Relaxed crystal structures

Li4FeW2SbO12 (P1), relaxed in r2SCAN+U:
{"group": "P1", "cell": {"a": 5.079, "b": 5.379, "c": 7.397, "alpha": 85.67, "beta": 89.96, "gamma": 89.91}, "sites": [["Li", "1a", 0, 0, 0], ["Li", "1a", 0.0065, 0.1182, 0.5873], ["Li", "1a", 0.4985, 0.6456, 0.0603], ["Li", "1a", 0.5049, 0.6473, 0.5869], ["Fe", "1a", 0.5019, 1.0696, 0.7881], ["W", "1a", -0.0006, 0.5526, 0.7898], ["W", "1a", 0.5084, 1.0653, 0.287], ["Sb", "1a", 0.0062, 0.5578, 0.291], ["O", "1a", 0.1378, 0.5402, 0.5379], ["O", "1a", 0.1725, 0.2398, 0.8373], ["O", "1a", 0.2045, 0.8585, 0.21], ["O", "1a", 0.3034, 0.7326, 0.8392], ["O", "1a", 0.3209, 0.3614, 0.2174], ["O", "1a", 0.3783, 1.0378, 0.5209], ["O", "1a", 0.6232, 1.0378, 0.0448], ["O", "1a", 0.6867, 0.7408, 0.349], ["O", "1a", 0.7014, 0.3701, 0.718], ["O", "1a", 0.8137, 0.8507, 0.7254], ["O", "1a", 0.818, 0.2355, 0.35], ["O", "1a", 0.8756, 0.5565, 0.0371]]}
